Relaxed structures: Bi2Te3 on PbBi2Te4

In the stack, the two sheets are strained by up to about 3% to share a cell.

The stack (Bi28Pb7Te49), relaxed in r2SCAN+rVV10:
84
Lattice="11.6409 0 0 5.8205 10.0813 0 0 0 36.4801" pbc="T T F"
Te 2.495 0.48 6.968
Te 9.978 1.921 6.967
Te 5.82 3.361 6.965
Te 13.304 4.799 6.968
Te 9.146 6.242 6.968
Te 4.988 7.68 6.968
Te 12.474 9.122 6.967
Bi 4.99 0.962 8.661
Bi 12.474 2.399 8.658
Bi 8.313 3.838 8.66
Bi 4.16 5.28 8.659
Bi 11.64 6.721 8.655
Bi 7.482 8.16 8.658
Bi 14.966 9.604 8.659
Te 0 0 10.703
Te 7.484 1.441 10.698
Te 3.325 2.878 10.7
Te 10.808 4.322 10.7
Te 6.651 5.761 10.7
Te 14.137 7.2 10.701
Te 9.979 8.642 10.701
Pb 2.495 0.481 12.661
Pb 9.979 1.921 12.664
Pb 5.821 3.361 12.668
Pb 13.301 4.804 12.668
Pb 9.152 6.24 12.665
Pb 4.987 7.68 12.661
Pb 12.471 9.117 12.667
Te 4.989 0.959 14.632
Te 12.462 2.397 14.63
Te 8.313 3.846 14.63
Te 4.158 5.275 14.628
Te 11.644 6.725 14.619
Te 7.485 8.166 14.638
Te 14.974 9.597 14.633
Bi 7.493 1.434 16.65
Bi 3.31 2.875 16.66
Bi 10.811 4.328 16.676
Bi 6.651 5.774 16.663
Bi 14.139 7.194 16.679
Bi 9.979 8.639 16.676
Bi 5.823 10.078 16.681
Te 5.807 3.352 18.315
Te 2.506 0.462 18.38
Te 9.987 1.948 18.365
Te 13.296 4.793 18.386
Te 9.136 6.249 18.378
Te 4.974 7.681 18.387
Te 12.497 9.117 18.364
Te 9.441 0.625 21.945
Te 1.964 2.112 21.931
Te 10.302 4.958 21.933
Te 14.448 6.417 21.926
Te 6.977 7.851 21.922
Te 11.097 9.296 21.948
Te 6.146 3.537 21.995
Bi 0.312 0.167 23.644
Bi 12.784 4.494 23.642
Bi 9.452 7.369 23.646
Bi 4.455 1.607 23.669
Bi 8.64 3.047 23.67
Bi 5.298 5.948 23.659
Bi 13.613 8.804 23.651
Te 6.958 1.129 25.702
Te 11.13 2.565 25.704
Te 3.641 4.018 25.707
Te 7.794 5.445 25.702
Te 11.946 6.89 25.717
Te 16.106 8.339 25.696
Te 8.621 9.768 25.694
Bi 9.456 0.654 27.758
Bi 1.974 2.092 27.755
Bi 6.129 3.53 27.752
Bi 10.29 4.973 27.752
Bi 14.441 6.409 27.752
Bi 6.961 7.848 27.76
Bi 11.124 9.288 27.754
Te 0.312 0.169 29.458
Te 4.466 1.611 29.457
Te 8.626 3.048 29.458
Te 12.786 4.491 29.458
Te 5.3 5.934 29.458
Te 9.453 7.368 29.459
Te 13.611 8.813 29.459
